Relaxed structures: HfFePd6

In HfFePd6, one Pd atom in 24 (site 2 of 2) was replaced by Co, Pt or Au. All runs used one cell of 32 atoms, in which the atoms and the lattice relaxed.

HfFePd6 (P63/mmc), spin-polarized, relaxed in r2SCAN:
{"group": "P6_3/mmc", "cell": {"a": 5.576, "c": 9.011}, "sites": [["Fe", "2a", 0, 0, 0], ["Hf", "2d", "1/3", "2/3", 0.75], ["Pd", "6g", 0, 0.5, 0], ["Pd", "6h", 0.165, 0.3301, 0.25]]}

HfFePd6 (P63/mmc), spin-polarized, relaxed in PBEsol:
{"group": "P6_3/mmc", "cell": {"a": 5.531, "c": 8.954}, "sites": [["Fe", "2a", 0, 0, 0], ["Hf", "2d", "1/3", "2/3", 0.75], ["Pd", "6g", 0, 0.5, 0], ["Pd", "6h", 0.165, 0.3299, 0.25]]}

Co substituting for Pd (site 2 of 2) in HfFePd6 (P63/mmc), 1 in 24, spin-polarized, relaxed in r2SCAN:
{"group": "Amm2", "cell": {"a": 17.994, "b": 5.579, "c": 9.612}, "sites": [["Co", "2b", 0.5, 0, 0.1663], ["Fe", "4c", 0.1256, 0, 0.0009], ["Fe", "4c", 0.3779, 0, 0.0006], ["Hf", "2a", 0, 0, 0.6684], ["Hf", "2b", 0.5, 0, 0.6667], ["Hf", "4c", 0.25, 0, 0.3327], ["Pd", "2a", 0, 0, 0.1669], ["Pd", "4c", 0.1252, 0, 0.5012], ["Pd", "4c", 0.2525, 0, 0.8337], ["Pd", "4c", 0.3746, 0, 0.4972], ["Pd", "4d", 0, 0.2475, 0.919], ["Pd", "4e", 0.5, 0.2472, 0.9207], ["Pd", "8f", 0.1256, 0.2496, 0.7515], ["Pd", "8f", 0.2506, 0.2474, 0.0824], ["Pd", "8f", 0.3781, 0.2475, 0.2459]]}

Co substituting for Pd (site 2 of 2) in HfFePd6 (P63/mmc), 1 in 24, spin-polarized, relaxed in PBEsol:
{"group": "Amm2", "cell": {"a": 17.854, "b": 5.52, "c": 9.555}, "sites": [["Co", "2b", 0.5, 0, 0.1648], ["Fe", "4c", 0.126, 0, 0.0005], ["Fe", "4c", 0.3804, 0, 0.0056], ["Hf", "2a", 0, 0, 0.6676], ["Hf", "2b", 0.5, 0, 0.6642], ["Hf", "4c", 0.2506, 0, 0.3328], ["Pd", "2a", 0, 0, 0.166], ["Pd", "4c", 0.1254, 0, 0.5007], ["Pd", "4c", 0.2525, 0, 0.8347], ["Pd", "4c", 0.3749, 0, 0.4976], ["Pd", "4d", 0, 0.2474, 0.9184], ["Pd", "4e", 0.5, 0.247, 0.9179], ["Pd", "8f", 0.1257, 0.2496, 0.7511], ["Pd", "8f", 0.2508, 0.2475, 0.0827], ["Pd", "8f", 0.378, 0.2476, 0.2464]]}

Pt substituting for Pd (site 2 of 2) in HfFePd6 (P63/mmc), 1 in 24, spin-polarized, relaxed in r2SCAN:
{"group": "Amm2", "cell": {"a": 18.021, "b": 5.576, "c": 9.666}, "sites": [["Fe", "4c", 0.1238, 0, 0.9987], ["Fe", "4c", 0.3749, 0, 0.9998], ["Hf", "2a", 0, 0, 0.3351], ["Hf", "2b", 0.5, 0, 0.3332], ["Hf", "4c", 0.2502, 0, 0.6665], ["Pd", "2b", 0.5, 0, 0.8349], ["Pd", "4c", 0.1256, 0, 0.4999], ["Pd", "4c", 0.2498, 0, 0.165], ["Pd", "4c", 0.3751, 0, 0.4997], ["Pd", "4d", 0, 0.2484, 0.0843], ["Pd", "4e", 0.5, 0.2475, 0.0824], ["Pd", "8f", 0.1254, 0.2498, 0.7498], ["Pd", "8f", 0.2502, 0.2473, 0.9174], ["Pd", "8f", 0.375, 0.2499, 0.2497], ["Pt", "2a", 0, 0, 0.8368]]}

Pt substituting for Pd (site 2 of 2) in HfFePd6 (P63/mmc), 1 in 24, spin-polarized, relaxed in PBEsol:
{"group": "Amm2", "cell": {"a": 17.908, "b": 5.532, "c": 9.586}, "sites": [["Fe", "4c", 0.1242, 0, 0.9986], ["Fe", "4c", 0.3749, 0, 0.9999], ["Hf", "2a", 0, 0, 0.3349], ["Hf", "2b", 0.5, 0, 0.3332], ["Hf", "4c", 0.2502, 0, 0.6665], ["Pd", "2b", 0.5, 0, 0.835], ["Pd", "4c", 0.1256, 0, 0.4999], ["Pd", "4c", 0.2498, 0, 0.1649], ["Pd", "4c", 0.3751, 0, 0.4998], ["Pd", "4d", 0, 0.248, 0.0839], ["Pd", "4e", 0.5, 0.2474, 0.0824], ["Pd", "8f", 0.1253, 0.2498, 0.7499], ["Pd", "8f", 0.2502, 0.2473, 0.9174], ["Pd", "8f", 0.375, 0.2499, 0.2498], ["Pt", "2a", 0, 0, 0.8366]]}

Au substituting for Pd (site 2 of 2) in HfFePd6 (P63/mmc), 1 in 24, spin-polarized, relaxed in r2SCAN:
{"group": "Amm2", "cell": {"a": 18.085, "b": 5.601, "c": 9.632}, "sites": [["Au", "2b", 0.5, 0, 0.1701], ["Fe", "4c", 0.1244, 0, 0.9995], ["Fe", "4c", 0.3714, 0, 0.9974], ["Hf", "2a", 0, 0, 0.6669], ["Hf", "2b", 0.5, 0, 0.6691], ["Hf", "4c", 0.249, 0, 0.3328], ["Pd", "2a", 0, 0, 0.1653], ["Pd", "4c", 0.1245, 0, 0.4995], ["Pd", "4c", 0.2491, 0, 0.8329], ["Pd", "4c", 0.3744, 0, 0.5006], ["Pd", "4d", 0, 0.2473, 0.9177], ["Pd", "4e", 0.5, 0.2469, 0.9211], ["Pd", "8f", 0.1246, 0.2498, 0.2496], ["Pd", "8f", 0.2492, 0.2475, 0.0814], ["Pd", "8f", 0.3739, 0.2488, 0.7505]]}

Au substituting for Pd (site 2 of 2) in HfFePd6 (P63/mmc), 1 in 24, spin-polarized, relaxed in PBEsol:
{"group": "Amm2", "cell": {"a": 17.963, "b": 5.553, "c": 9.558}, "sites": [["Au", "2b", 0.5, 0, 0.1686], ["Fe", "4c", 0.1244, 0, 0.9999], ["Fe", "4c", 0.3717, 0, 0.9972], ["Hf", "2a", 0, 0, 0.6671], ["Hf", "2b", 0.5, 0, 0.6684], ["Hf", "4c", 0.2491, 0, 0.3329], ["Pd", "2a", 0, 0, 0.1654], ["Pd", "4c", 0.1246, 0, 0.4999], ["Pd", "4c", 0.2494, 0, 0.8337], ["Pd", "4c", 0.3744, 0, 0.5002], ["Pd", "4d", 0, 0.2473, 0.9179], ["Pd", "4e", 0.5, 0.2471, 0.9201], ["Pd", "8f", 0.1247, 0.2499, 0.2499], ["Pd", "8f", 0.2493, 0.2474, 0.0816], ["Pd", "8f", 0.374, 0.2488, 0.7501]]}
